Relaxed structures from a DFT study of these cases:
- an O vacancy with 2 N in place of 2 O beside it near the interface of amorphous SiO2 on amorphous InGaZnO4 (model 2)
- an O vacancy near the interface of amorphous SiO2 on amorphous InGaZnO4 (model 2)

They can include metastable forms and reference structures, such as a clean host or a free molecule. Learned potentials proposed many of the starting structures, and made any amorphous part.

A periodic cell (Ga20In20N2O147Si35Zn20, charge +2), relaxed in r2SCAN:
244
Lattice="11 0 0 0 11 0 0 0 26.7144" pbc="T T T"
In 8.364 5.742 0.029
In 0.008 9.009 0.058
Zn 9.025 1.149 0.212
O 6.997 1.427 0.161
O 3.542 9.003 0.179
O 7.239 3.927 0.534
Zn 10.729 3.506 0.58
O 6.669 6.858 0.724
Zn 5.891 0.123 0.916
O 6.814 9.448 0.88
O 9.748 10.541 0.994
Ga 2.558 10.482 1.098
Zn 2.661 7.527 1.245
O 9.751 7.826 1.31
Zn 2.357 2.517 1.681
O 3.94 6.183 1.692
O 4.241 0.03 1.772
O 9.564 2.4 1.793
O 1.448 9.154 1.819
O 1.034 4.053 1.982
O 9.076 5.323 2.048
O 1.633 0.815 2.164
Zn 10.71 6.532 2.311
In 8.477 9.197 2.253
Zn 10.567 0.695 2.428
In 7.891 3.415 2.55
In 5.701 6.626 2.573
O 1.478 6.808 2.938
O 3.455 3.246 3.032
In 2.806 5.196 3.164
O 6.611 1.98 3.351
O 7.451 7.607 3.425
Ga 4.579 10.205 3.417
O 8.963 10.796 3.509
O 6.745 5.041 3.608
Ga 1.642 8.561 3.63
In 0.043 3.555 3.728
O 3.552 8.701 3.695
O 6.381 10.143 3.734
Ga 8.491 5.97 3.781
Zn 4.82 2.334 3.981
Zn 1.935 0.82 4.25
O 0.145 1.585 4.215
Ga 7.356 0.632 4.394
O 9.144 4.052 4.353
O 4.408 6.19 4.439
O 10.051 6.735 4.393
O 3.879 0.557 4.467
O 0.92 9.98 4.621
O 1.52 4.613 5.038
Zn 10.088 0.018 5.132
Zn 6.893 8.63 5.087
Ga 5.743 5.101 5.284
Ga 3.721 7.647 5.468
O 1.811 7.74 5.539
O 8.649 1.294 5.603
O 4.601 3.576 5.593
Ga 2.768 3.574 6.04
In 0.257 6.307 6.046
O 5.038 8.943 5.95
O 8.345 9.538 6.026
O 6.637 6.719 6.098
O 6.192 0.914 6.184
O 2.325 1.767 6.16
In 9.012 3.225 6.331
O 7.056 4.222 6.362
Ga 1.105 9.452 6.455
In 4.343 10.967 6.456
O 10.987 10.948 6.918
Zn 6.098 2.684 7.141
O 9.547 5.309 7.056
O 3.962 6.655 7.125
Zn 7.871 0.39 7.245
Ga 0.88 1.496 7.322
O 10.859 3.011 7.332
Ga 7.735 5.793 7.279
O 2.706 9.835 7.254
O 10.888 8.287 7.415
Zn 5.586 7.709 7.488
Ga 9.082 8.816 7.504
O 2.775 4.03 7.815
O 7.995 2.279 8.039
O 1.051 6.077 8.185
O 8.241 7.397 8.325
Ga 2.92 5.82 8.35
O 4.425 0.554 8.519
Zn 10.849 4.539 8.536
O 8.42 10.131 8.706
Zn 3.397 2.442 8.797
O 5.351 3.044 8.896
O 1.699 1.495 8.984
O 7.092 5.32 9.016
O 5.451 8.758 9.014
Ga 0.637 7.772 9.209
In 3.538 9.657 9.156
O 2.571 7.716 9.649
Ga 8.57 2.702 9.718
Ga 8.694 6.156 9.803
Ga 5.653 4.578 9.884
Zn 9.917 10.601 9.914
O 9.97 1.543 10.024
O 9.463 4.377 10.029
O 3.853 5.414 9.989
O 0.553 9.55 9.95
In 7.146 8.992 10.152
In 5.386 1.214 10.252
O 10.319 7.049 10.265
Ga 0.682 2.074 10.366
O 7.316 1.986 10.898
O 3.812 2.557 10.936
O 1.148 3.811 10.925
O 3.503 10.579 11.037
O 7.829 7.176 11.103
Ga 3.48 7.149 11.232
Ga 2.955 4.174 11.337
O 6.149 10.518 11.335
O 8.823 9.788 11.435
In 1.554 10.085 11.704
N 5.883 4.641 11.755
O 5.152 7.808 11.784
O 0.869 1.058 11.855
Zn 10.934 4.733 12.142
In 9.602 7.961 12.21
In 7.729 0.5 12.33
O 2.757 5.79 12.329
O 2.703 8.419 12.482
Zn 5.193 3.111 12.57
In 6.506 6.422 12.604
In 4.553 9.674 12.66
O 10.745 6.389 12.955
O 5.963 1.63 13.348
O 3.231 3.437 13.285
O 0.295 9.15 13.317
In 1.723 1.974 13.442
Zn 1.363 7.265 13.406
O 0.033 3.408 13.74
O 8.066 7.306 13.71
O 2.147 10.936 13.852
O 8.57 0.173 14.093
In 3.46 5.226 14.293
O 5.341 10.4 14.403
O 5.314 6.204 14.456
Si 1.006 10.014 14.548
Si 5.501 0.961 14.772
O 4.025 1.597 15.245
O 2.196 6.605 15.158
Si 8.309 7.58 15.294
Si 9.316 10.491 15.33
O 10.891 10.918 15.266
Si 10.775 3.239 15.353
O 9.248 8.877 15.381
O 1.485 2.599 15.547
N 9.316 2.468 15.682
O 1.67 9.066 15.659
Si 5.403 7.142 15.814
O 4.194 8.213 15.763
O 6.603 1.44 15.868
O 9.057 6.371 16.028
O 6.842 7.816 15.963
Si 2.638 7.875 16.112
Si 3.033 2.483 16.154
O 3.76 3.999 16.214
O 10.783 4.485 16.395
Si 8.11 1.556 16.515
O 8.664 0.044 16.695
O 5.061 6.138 17.031
Si 9.713 5.459 17.183
Si 4.689 4.645 17.474
O 2.887 1.908 17.609
O 6.028 3.82 17.717
O 2.487 7.622 17.678
O 8.519 4.7 17.946
O 7.966 2.171 18.008
O 10.504 6.33 18.278
O 0.577 0.807 18.469
Si 7.454 3.621 18.49
O 3.735 4.637 18.743
Si 1.86 1.766 18.845
O 1.31 3.212 19.294
Si 2.575 7.919 19.27
O 9.789 9.751 19.363
O 3.009 9.44 19.581
Si 10.751 0.039 19.656
Si 10.846 6.596 19.847
O 3.668 6.964 19.948
O 1.15 7.539 19.904
O 2.814 1.082 19.951
O 7.28 3.72 20.082
Si 3.814 5.387 20.192
O 9.837 1.126 20.456
O 0.094 5.16 20.575
O 9.69 7.439 20.604
Si 2.513 10.62 20.58
Si 1.219 3.999 20.715
Si 9.242 8.986 20.729
O 0.914 10.509 20.664
O 5.261 5.217 20.814
O 2.631 4.724 21.061
O 7.65 9.039 21.066
Si 6.497 4.356 21.36
O 0.948 2.848 21.816
Si 9.33 0.59 21.911
O 9.782 9.986 21.947
O 7.71 0.526 22.031
O 3.141 10.582 22.036
O 7.43 5.356 22.183
O 5.866 3.17 22.254
Si 7.173 9.992 22.318
O 5.582 9.856 22.381
O 9.999 1.534 23.035
Si 4.347 10.613 23.083
Si 0.445 2.254 23.225
O 9.663 4.956 23.391
O 8.797 7.358 23.363
O 4.861 1.079 23.499
Si 8.278 5.812 23.479
Si 5.307 2.611 23.64
O 7.778 9.668 23.797
O 1.374 1.186 24.039
O 3.96 3.374 24.196
O 0.513 3.469 24.277
O 0.957 6 24.288
Si 8.848 8.602 24.399
O 3.811 9.889 24.413
Si 10.8 4.885 24.505
O 6.469 2.813 24.763
O 3.237 7.303 24.84
O 7.539 5.55 24.863
O 10.278 9.136 24.856
Si 2.061 6.346 25.415
O 5.589 8.331 25.435
Si 3.997 8.629 25.39
Si 1.211 1.233 25.662
Si 3.464 3.503 25.725
O 8.167 8.061 25.808
O 2.735 4.925 25.953
O 10.23 4.912 26.047
O 10.796 1.804 26.21
O 2.394 2.321 26.264
O 1.53 10.771 26.275
Si 6.366 2.883 26.376
Si 6.731 8.206 26.537
O 1.298 7.128 26.612
O 4.76 3.147 26.686

A periodic cell (Ga20In20N2O147Si35Zn20, charge +1, net moment 1 μB), relaxed in r2SCAN:
244
Lattice="11 0 0 0 11 0 0 0 26.7144" pbc="T T T"
In 8.375 5.784 0.056
In 10.992 9.038 0.059
Zn 9.023 1.179 0.237
O 6.992 1.459 0.182
O 3.543 9.033 0.171
O 7.237 3.959 0.539
Zn 10.733 3.534 0.595
O 6.66 6.887 0.714
Zn 5.894 0.153 0.946
O 6.808 9.477 0.881
O 9.742 10.562 0.979
Ga 2.549 10.51 1.091
Zn 2.658 7.554 1.238
O 9.732 7.84 1.298
Zn 2.359 2.544 1.716
O 3.935 6.211 1.684
O 4.23 0.059 1.768
O 9.563 2.438 1.807
O 1.443 9.176 1.804
O 1.03 4.077 1.999
O 1.624 0.841 2.142
O 9.065 5.349 2.065
Zn 10.693 6.575 2.334
In 8.487 9.252 2.251
Zn 10.572 0.725 2.425
In 7.89 3.457 2.572
In 5.695 6.662 2.568
O 1.47 6.835 2.939
O 3.468 3.293 3.044
In 2.797 5.231 3.165
O 6.604 2.03 3.367
O 7.442 7.656 3.407
Ga 4.572 10.253 3.424
O 8.929 10.852 3.518
O 6.734 5.084 3.62
Ga 1.637 8.588 3.614
In 0.021 3.579 3.743
O 3.548 8.739 3.677
O 6.37 10.21 3.733
Ga 8.475 6.014 3.798
Zn 4.824 2.388 4.016
Zn 1.931 0.82 4.207
O 0.169 1.625 4.251
Ga 7.365 0.692 4.418
O 9.135 4.105 4.38
O 4.405 6.241 4.418
O 10.034 6.803 4.388
O 3.871 0.61 4.456
O 0.93 10.005 4.596
O 1.5 4.642 5.049
Zn 10.063 0.095 5.12
Zn 6.888 8.699 5.06
Ga 5.723 5.158 5.298
Ga 3.723 7.707 5.438
O 1.807 7.765 5.541
O 8.636 1.393 5.643
O 4.569 3.645 5.622
O 5.018 9.019 5.935
Ga 2.746 3.603 6.034
O 8.303 9.612 6.035
In 0.201 6.345 6.062
O 6.657 6.792 6.059
O 6.167 0.992 6.21
O 2.382 1.786 6.212
In 9.015 3.314 6.404
O 7.021 4.277 6.384
Ga 1.098 9.46 6.423
In 4.31 0.057 6.46
O 10.955 10.93 6.897
O 9.521 5.361 7.051
O 4.035 6.68 7.059
Zn 6.111 2.741 7.214
O 2.68 9.892 7.245
Zn 7.853 0.481 7.266
Ga 0.875 1.452 7.272
O 10.899 3.008 7.312
Ga 7.733 5.864 7.253
O 10.863 8.317 7.408
Zn 5.62 7.795 7.45
Ga 9.071 8.901 7.494
O 2.667 4.1 7.833
O 7.995 2.364 8.124
O 1.118 6.169 8.123
Ga 2.988 5.958 8.323
O 8.235 7.481 8.328
O 4.428 0.602 8.54
Zn 0.629 4.31 8.482
O 8.406 10.204 8.712
Zn 3.356 2.459 8.768
O 1.647 1.462 8.944
O 5.343 3.09 8.959
O 7.027 5.426 8.984
O 5.437 8.792 9.006
In 3.538 9.716 9.137
Ga 0.623 7.797 9.179
O 2.568 7.788 9.608
Ga 8.546 2.774 9.817
Ga 8.643 6.184 9.759
Ga 5.617 4.666 9.898
O 3.88 5.532 9.922
Zn 9.899 10.668 9.919
O 0.469 9.525 9.993
O 9.939 1.6 10.064
In 7.13 9.046 10.132
O 10.374 6.922 10.235
Ga 0.686 2.089 10.347
O 9.261 4.448 10.284
In 5.247 1.279 10.367
O 1.134 3.934 10.571
O 3.589 2.528 10.788
O 3.482 10.612 11.036
O 7.296 2.064 11.071
O 7.857 7.25 11.092
Ga 3.507 7.156 11.171
O 6.128 10.575 11.343
Ga 2.982 4.13 11.399
Zn 10.79 5.145 11.415
O 8.816 9.813 11.435
In 1.529 10.097 11.709
O 0.862 1.07 11.818
N 5.676 4.757 11.791
O 5.155 7.86 11.762
In 9.604 7.996 12.241
O 2.75 5.817 12.252
In 7.743 0.412 12.404
O 2.683 8.427 12.446
Zn 6.284 3.215 12.502
In 6.514 6.474 12.573
In 4.513 9.681 12.646
O 10.754 6.37 12.852
O 2.945 3.449 13.234
Zn 1.398 7.163 13.33
O 0.24 9.153 13.302
O 6.165 1.685 13.474
In 1.542 1.966 13.509
O 8.078 7.323 13.726
O 10.821 3.123 13.902
O 2.055 10.942 13.876
In 3.546 5.152 14.171
O 8.482 10.956 14.195
O 5.289 10.458 14.356
O 5.344 6.195 14.454
Si 0.946 9.975 14.555
Si 5.504 0.986 14.803
O 2.266 6.543 15.078
O 4.033 1.646 15.216
Si 8.297 7.508 15.326
O 10.838 10.838 15.344
Si 9.278 10.361 15.436
Si 10.745 3.134 15.5
O 9.301 8.744 15.53
O 1.648 8.99 15.609
O 1.47 2.568 15.679
O 4.196 8.206 15.744
Si 5.401 7.131 15.809
N 9.265 2.386 15.93
O 6.547 1.328 16.004
O 8.932 6.216 16.033
Si 2.639 7.814 16.045
O 6.833 7.821 15.967
Si 3.045 2.492 16.171
O 3.769 4.009 16.213
O 10.768 4.431 16.474
Si 8.031 1.417 16.685
O 8.615 10.915 16.804
O 5.081 6.137 17.04
Si 9.665 5.389 17.21
Si 4.702 4.64 17.464
O 2.984 1.901 17.636
O 2.476 7.566 17.617
O 6.039 3.802 17.7
O 8.544 4.571 18.02
O 7.864 2.051 18.162
O 10.407 6.354 18.264
O 0.63 0.808 18.465
Si 7.415 3.554 18.544
Si 1.921 1.763 18.844
O 3.78 4.628 18.76
Si 2.561 7.909 19.196
O 1.356 3.206 19.288
O 9.814 9.765 19.358
O 2.984 9.438 19.498
Si 10.787 0.047 19.647
Si 10.824 6.601 19.817
O 1.139 7.528 19.838
O 3.662 6.984 19.903
O 2.846 1.07 19.969
O 7.208 3.724 20.122
Si 3.815 5.415 20.188
O 9.879 1.144 20.441
O 0.084 5.156 20.525
O 9.706 7.458 20.616
Si 2.532 10.592 20.552
Si 1.225 4.013 20.695
Si 9.262 9.008 20.728
O 0.935 10.5 20.66
O 5.239 5.282 20.871
O 2.618 4.767 21.048
O 7.67 9.068 21.06
Si 6.46 4.389 21.398
O 0.959 2.876 21.811
Si 9.353 0.618 21.894
O 9.801 10.014 21.939
O 7.732 0.557 22.003
O 3.17 10.506 22
O 7.423 5.367 22.208
O 5.821 3.203 22.28
Si 7.201 10.026 22.313
O 5.613 9.882 22.386
O 10.009 1.566 23.019
Si 4.353 10.612 23.069
Si 0.454 2.286 23.222
O 9.668 4.998 23.394
O 8.768 7.389 23.357
O 4.821 1.097 23.47
Si 8.276 5.839 23.496
Si 5.274 2.623 23.66
O 7.812 9.719 23.791
O 1.378 1.219 24.04
O 3.934 3.387 24.217
O 0.512 3.501 24.271
O 0.964 6.025 24.284
Si 8.855 8.628 24.398
O 3.811 9.899 24.399
Si 10.803 4.916 24.511
O 6.441 2.813 24.777
O 3.247 7.318 24.84
O 10.298 9.128 24.839
O 7.553 5.571 24.886
Si 2.061 6.374 25.418
O 5.594 8.362 25.426
Si 4 8.649 25.389
Si 1.205 1.262 25.668
Si 3.451 3.528 25.75
O 8.164 8.103 25.804
O 2.726 4.952 25.964
O 10.236 4.939 26.051
O 10.789 1.838 26.206
O 2.384 2.347 26.276
O 1.528 10.796 26.261
Si 6.36 2.91 26.395
Si 6.73 8.24 26.537
O 1.296 7.159 26.604
O 4.753 3.181 26.703

A periodic cell (Ga20In20N2O147Si35Zn20, charge -1, net moment 1 μB), relaxed in r2SCAN:
244
Lattice="11 0 0 0 11 0 0 0 26.7144" pbc="T T T"
O 6.996 1.437 0.119
In 8.385 5.797 0.098
In 0.005 9.009 0.075
O 3.513 9.031 0.147
Zn 9.031 1.136 0.23
O 7.252 3.946 0.514
Zn 10.709 3.513 0.63
O 6.677 6.914 0.742
O 6.811 9.501 0.909
O 9.757 10.521 0.981
Zn 5.943 0.218 1.082
Ga 2.555 10.503 1.114
Zn 2.664 7.538 1.253
O 9.729 7.774 1.282
Zn 2.342 2.539 1.739
O 3.956 6.215 1.702
O 4.242 0.014 1.805
O 9.518 2.385 1.767
O 1.447 9.156 1.814
O 1.004 4.047 2.025
O 9.056 5.31 2.095
O 1.633 0.831 2.15
In 8.496 9.203 2.271
Zn 10.563 0.716 2.442
Zn 10.69 6.535 2.383
In 7.883 3.421 2.577
In 5.709 6.648 2.616
O 3.563 3.313 2.93
O 1.484 6.814 2.937
In 2.837 5.219 3.204
O 6.593 1.941 3.296
O 7.47 7.613 3.454
Ga 4.565 10.217 3.474
O 8.934 10.81 3.517
Ga 1.643 8.562 3.646
O 6.736 5.039 3.658
O 3.546 8.706 3.698
In 0.057 3.591 3.831
O 6.37 10.161 3.763
Ga 8.481 5.955 3.855
Zn 4.817 2.357 4.005
O 0.145 1.603 4.224
Zn 1.918 0.806 4.274
Ga 7.362 0.651 4.42
O 9.119 4.052 4.403
O 10.067 6.707 4.432
O 3.873 0.59 4.493
O 4.429 6.225 4.455
O 0.928 9.985 4.62
Zn 10.071 0.049 5.14
O 1.559 4.628 5.067
Zn 6.89 8.646 5.117
Ga 5.729 5.106 5.352
Ga 3.718 7.669 5.495
O 8.634 1.339 5.633
O 4.573 3.599 5.572
O 1.81 7.752 5.555
O 5.029 8.975 5.96
O 8.355 9.533 6.033
Ga 2.773 3.574 6.097
In 0.256 6.308 6.132
O 6.658 6.719 6.144
O 6.184 0.973 6.24
O 2.328 1.767 6.205
In 9.005 3.254 6.415
In 4.331 0.045 6.515
O 7.007 4.219 6.476
Ga 1.108 9.462 6.469
O 10.973 10.939 6.92
O 3.986 6.63 7.11
O 9.521 5.316 7.17
Zn 7.865 0.418 7.269
O 10.899 3.043 7.342
O 2.709 9.863 7.269
Ga 0.863 1.482 7.353
Zn 6.14 2.677 7.375
Ga 7.696 5.789 7.391
O 10.895 8.28 7.444
Zn 5.568 7.729 7.5
Ga 9.087 8.831 7.522
O 2.845 4.023 7.866
O 8.044 2.296 8.136
O 1.107 6.065 8.211
Ga 3.001 5.816 8.409
O 8.224 7.442 8.394
O 4.465 0.631 8.592
Zn 10.959 4.502 8.645
O 8.433 10.166 8.699
Zn 3.388 2.411 8.818
O 1.667 1.394 9
O 5.439 8.784 9.015
O 5.46 3.066 9.146
O 7.101 5.341 9.163
Ga 0.68 7.771 9.235
In 3.552 9.737 9.182
O 2.604 7.742 9.609
Ga 8.596 2.714 9.829
Ga 8.702 6.191 9.851
Zn 9.937 10.632 9.898
O 10.014 1.561 10.04
O 3.976 5.488 10.032
O 0.539 9.539 9.999
In 7.139 9.011 10.136
O 9.478 4.41 10.152
Ga 5.711 4.585 10.191
O 10.38 6.998 10.301
Ga 0.75 2.068 10.413
In 5.266 1.367 10.544
O 1.096 3.892 10.737
O 3.537 2.517 10.805
O 7.396 2.15 11.126
O 3.473 10.618 11.072
Ga 3.52 7.121 11.178
O 7.881 7.219 11.175
O 6.127 10.559 11.308
O 8.819 9.778 11.388
Ga 2.877 4.07 11.461
In 1.528 10.125 11.748
Zn 10.75 4.853 11.797
O 5.16 7.845 11.774
O 0.839 1.112 11.954
N 5.9 4.647 12.103
In 9.639 8.009 12.245
In 7.743 0.425 12.294
O 2.75 5.802 12.281
O 2.649 8.381 12.433
In 6.545 6.54 12.675
In 4.476 9.651 12.653
O 10.675 6.337 12.971
Zn 6.883 3.346 13.116
O 6 1.614 13.307
O 2.861 3.438 13.255
Zn 1.408 7.068 13.33
O 0.219 9.128 13.346
O 10.613 3.536 13.605
O 9.08 0.563 13.735
In 1.407 1.98 13.686
O 8.053 7.641 13.813
O 2.18 10.81 13.834
In 3.674 5.105 14.113
O 5.36 10.362 14.342
O 5.349 6.342 14.502
Si 1.03 9.923 14.543
Si 5.441 0.933 14.678
Si 9.633 3.844 14.802
N 8.072 3.289 14.866
O 2.327 6.485 15.094
O 4.018 1.567 15.165
Si 9.446 10.992 15.165
O 0.058 10.96 15.297
Si 8.19 8.076 15.37
O 8.816 9.542 15.492
O 1.594 2.608 15.591
O 1.533 8.895 15.671
Si 5.345 7.268 15.847
O 4.106 8.3 15.797
O 6.449 1.33 15.902
Si 3.091 2.497 16.092
O 3.865 4.017 16.141
O 10.1 4.687 16.091
Si 2.593 7.763 16.07
O 6.726 8.032 16.063
Si 7.827 2.137 16.157
O 9.144 7.076 16.207
O 9.026 1.058 16.285
Si 9.462 5.804 17.128
O 5.037 6.236 17.055
Si 4.559 4.759 17.45
O 3.047 2 17.614
O 7.975 2.711 17.677
O 2.463 7.517 17.658
O 5.823 3.931 17.935
O 8.121 5.287 17.879
O 10.524 6.199 18.269
O 0.68 0.804 18.416
Si 7.353 3.969 18.44
O 3.524 4.821 18.664
Si 1.955 1.792 18.773
Si 2.558 7.91 19.221
O 1.342 3.196 19.288
O 9.85 9.77 19.298
O 2.978 9.448 19.479
Si 10.821 0.064 19.589
Si 10.852 6.56 19.818
O 2.874 1.087 19.91
O 1.131 7.535 19.866
O 3.644 7.028 20.018
O 7.397 3.89 20.058
Si 3.772 5.432 20.155
O 9.883 1.142 20.377
O 9.688 7.439 20.534
Si 2.55 10.627 20.515
O 0.117 5.15 20.589
O 0.951 10.539 20.639
Si 1.246 3.983 20.701
O 5.25 5.194 20.688
Si 9.281 9.002 20.659
O 7.689 9.062 21.002
O 2.648 4.723 21.069
Si 6.508 4.422 21.324
Si 9.367 0.606 21.83
O 0.983 2.835 21.805
O 7.745 0.545 21.93
O 9.817 10.002 21.875
O 3.2 10.543 21.962
O 5.897 3.209 22.203
O 7.347 5.441 22.229
O 5.634 9.861 22.341
Si 7.223 10.016 22.262
O 10.011 1.539 22.971
Si 4.389 10.618 23.031
Si 0.45 2.26 23.21
O 4.896 1.101 23.4
O 9.621 5 23.402
O 8.766 7.405 23.359
Si 8.243 5.867 23.514
Si 5.335 2.635 23.594
O 7.84 9.74 23.742
O 1.37 1.202 24.033
O 3.98 3.375 24.153
O 0.473 3.49 24.236
O 0.942 6.009 24.279
Si 8.857 8.648 24.4
O 3.847 9.91 24.364
Si 10.773 4.904 24.51
O 6.494 2.833 24.72
O 3.228 7.344 24.794
O 10.308 9.123 24.842
O 7.542 5.62 24.916
Si 2.068 6.37 25.389
O 5.583 8.36 25.446
Si 3.993 8.662 25.375
Si 1.22 1.257 25.667
Si 3.482 3.515 25.692
O 8.145 8.163 25.8
O 2.771 4.951 25.89
O 10.221 4.914 26.052
O 10.802 1.829 26.198
O 2.403 2.354 26.224
Si 6.393 2.903 26.347
O 1.549 10.797 26.264
O 4.785 3.168 26.631
O 1.317 7.137 26.593
Si 6.723 8.268 26.563

A periodic cell (Ga20In20N2O147Si35Zn20), relaxed in r2SCAN:
244
Lattice="11 0 0 0 11 0 0 0 26.7144" pbc="T T T"
O 6.994 1.441 0.138
In 8.374 5.781 0.079
In 0.004 9.024 0.08
Zn 9.032 1.155 0.238
O 3.523 9.04 0.16
O 7.254 3.941 0.524
Zn 10.718 3.526 0.623
O 6.678 6.899 0.747
O 6.807 9.484 0.908
Zn 5.914 0.183 1.007
O 9.754 10.541 0.988
Ga 2.556 10.511 1.119
Zn 2.667 7.547 1.25
O 9.741 7.81 1.313
Zn 2.356 2.548 1.723
O 3.957 6.222 1.71
O 4.244 0.029 1.806
O 9.536 2.408 1.789
O 1.452 9.166 1.824
O 1.015 4.065 2.025
O 9.062 5.328 2.091
O 1.641 0.843 2.163
In 8.492 9.225 2.271
Zn 10.573 0.722 2.442
Zn 10.701 6.549 2.37
In 7.889 3.435 2.58
In 5.714 6.651 2.615
O 1.486 6.822 2.949
O 3.535 3.311 2.97
In 2.833 5.228 3.203
O 6.603 1.982 3.341
O 7.468 7.626 3.455
Ga 4.574 10.234 3.473
O 8.939 10.822 3.524
Ga 1.65 8.573 3.647
O 6.747 5.054 3.659
O 3.554 8.722 3.71
In 0.055 3.586 3.804
Ga 8.49 5.974 3.844
O 6.377 10.176 3.769
Zn 4.82 2.37 4.021
O 0.153 1.612 4.236
Zn 1.929 0.821 4.274
Ga 7.371 0.664 4.422
O 9.138 4.066 4.403
O 10.07 6.718 4.438
O 3.882 0.597 4.502
O 4.432 6.234 4.452
O 0.937 9.994 4.627
Zn 10.079 0.056 5.143
O 1.541 4.634 5.07
Zn 6.894 8.661 5.117
Ga 5.734 5.119 5.349
Ga 3.723 7.681 5.493
O 8.641 1.345 5.638
O 4.571 3.62 5.586
O 1.812 7.756 5.559
O 5.036 8.983 5.966
O 8.359 9.543 6.035
Ga 2.767 3.589 6.099
In 0.258 6.319 6.13
O 6.66 6.727 6.138
O 6.188 0.98 6.248
O 2.334 1.781 6.208
In 9.017 3.26 6.407
In 4.34 0.047 6.521
O 7.024 4.227 6.454
Ga 1.112 9.471 6.471
O 10.98 10.948 6.923
O 3.986 6.639 7.104
O 9.535 5.324 7.154
Zn 7.872 0.427 7.273
O 10.903 3.05 7.345
O 2.714 9.867 7.271
Ga 0.87 1.491 7.354
Zn 6.149 2.693 7.355
Ga 7.711 5.796 7.372
O 10.894 8.29 7.44
Zn 5.575 7.729 7.497
Ga 9.085 8.838 7.525
O 2.829 4.041 7.867
O 8.05 2.308 8.123
O 1.103 6.073 8.199
Ga 3.002 5.833 8.408
O 8.226 7.442 8.379
O 4.467 0.628 8.597
Zn 10.969 4.505 8.649
O 8.422 10.166 8.704
Zn 3.39 2.43 8.819
O 1.678 1.404 8.998
O 5.435 8.777 9.014
O 5.443 3.08 9.11
O 7.115 5.332 9.133
Ga 0.67 7.775 9.23
In 3.554 9.736 9.184
O 2.593 7.742 9.603
Ga 8.599 2.707 9.819
Ga 8.695 6.188 9.844
Zn 9.915 10.635 9.915
O 10.021 1.561 10.027
O 3.995 5.513 10.016
O 0.519 9.54 9.998
O 9.481 4.405 10.145
In 7.123 9.011 10.144
Ga 5.72 4.589 10.163
O 10.367 7.002 10.285
Ga 0.754 2.062 10.413
In 5.284 1.38 10.525
O 1.101 3.886 10.738
O 3.558 2.525 10.807
O 7.379 2.1 11.07
O 3.448 10.607 11.066
Ga 3.519 7.112 11.175
O 7.862 7.216 11.159
O 6.098 10.556 11.302
O 8.794 9.773 11.394
Ga 2.877 4.055 11.486
In 1.51 10.116 11.744
Zn 10.745 4.825 11.807
O 5.152 7.853 11.772
O 0.838 1.109 11.954
N 5.957 4.631 12.055
In 9.616 7.997 12.239
In 7.7 0.418 12.306
O 2.761 5.788 12.283
O 2.633 8.366 12.418
In 6.521 6.528 12.667
In 4.446 9.652 12.656
O 10.664 6.33 12.95
Zn 6.877 3.363 13.145
O 5.981 1.631 13.296
O 2.835 3.427 13.27
Zn 1.386 7.076 13.32
O 0.206 9.112 13.335
O 10.599 3.541 13.602
O 9.065 0.589 13.709
In 1.386 1.956 13.702
O 8.04 7.609 13.797
O 2.173 10.786 13.823
In 3.584 5.101 14.171
O 5.357 10.373 14.321
O 5.3 6.312 14.479
Si 1.011 9.914 14.535
Si 5.422 0.944 14.668
Si 9.621 3.857 14.8
N 8.06 3.298 14.862
Si 9.421 -0.001 15.137
O 2.26 6.492 15.103
O 3.994 1.562 15.16
O 0.037 10.975 15.254
Si 8.168 8.071 15.351
O 8.789 9.544 15.435
O 1.575 2.6 15.597
O 1.497 8.903 15.681
Si 5.311 7.254 15.818
O 4.072 8.287 15.754
O 6.429 1.345 15.89
O 6.691 8.024 16.017
Si 3.072 2.481 16.105
O 10.086 4.708 16.081
Si 2.56 7.771 16.076
Si 7.811 2.142 16.153
O 3.836 4.009 16.15
O 9.121 7.093 16.21
O 9.003 1.053 16.266
O 5.007 6.233 17.033
Si 9.445 5.818 17.129
Si 4.544 4.758 17.455
O 3.032 1.982 17.622
O 7.967 2.715 17.669
O 2.461 7.53 17.662
O 5.814 3.933 17.921
O 8.105 5.291 17.871
O 10.507 6.208 18.269
O 0.667 0.801 18.433
Si 7.342 3.971 18.436
O 3.515 4.822 18.671
Si 1.943 1.787 18.79
Si 2.549 7.916 19.23
O 1.337 3.197 19.295
O 9.837 9.771 19.315
O 2.968 9.453 19.49
Si 10.81 0.063 19.608
Si 10.84 6.563 19.821
O 2.864 1.088 19.929
O 1.119 7.537 19.864
O 3.634 7.031 20.021
O 7.383 3.889 20.051
Si 3.763 5.436 20.163
O 9.873 1.141 20.399
O 9.678 7.439 20.543
Si 2.539 10.626 20.532
O 0.107 5.152 20.587
Si 1.237 3.987 20.705
O 5.242 5.197 20.691
Si 9.271 9.001 20.675
O 0.941 10.538 20.657
O 7.679 9.061 21.021
O 2.639 4.728 21.076
Si 6.504 4.427 21.321
O 0.974 2.843 21.814
Si 9.362 0.604 21.852
O 9.808 9.998 21.895
O 7.741 0.545 21.963
O 3.189 10.535 21.979
O 5.897 3.221 22.214
O 7.352 5.447 22.216
Si 7.216 10.014 22.282
O 5.627 9.864 22.361
O 10.013 1.535 22.994
Si 4.381 10.625 23.041
Si 0.449 2.264 23.219
O 4.88 1.112 23.403
O 9.618 4.99 23.405
O 8.779 7.397 23.37
Si 8.242 5.862 23.506
Si 5.33 2.641 23.598
O 7.827 9.725 23.765
O 1.376 1.211 24.046
O 3.979 3.387 24.167
O 0.476 3.492 24.252
O 0.936 6.016 24.289
Si 8.858 8.64 24.408
O 3.852 9.926 24.387
Si 10.771 4.906 24.51
O 6.485 2.826 24.733
O 3.218 7.354 24.808
O 7.53 5.608 24.904
O 10.302 9.132 24.857
Si 2.059 6.378 25.398
Si 3.994 8.668 25.382
O 5.582 8.349 25.452
Si 1.22 1.266 25.676
Si 3.48 3.528 25.701
O 8.153 8.135 25.812
O 2.764 4.96 25.907
O 10.218 4.922 26.056
O 10.804 1.839 26.215
O 2.403 2.363 26.245
O 1.545 10.805 26.278
Si 6.385 2.903 26.356
O 4.78 3.178 26.65
O 1.309 7.143 26.607
Si 6.725 8.249 26.561
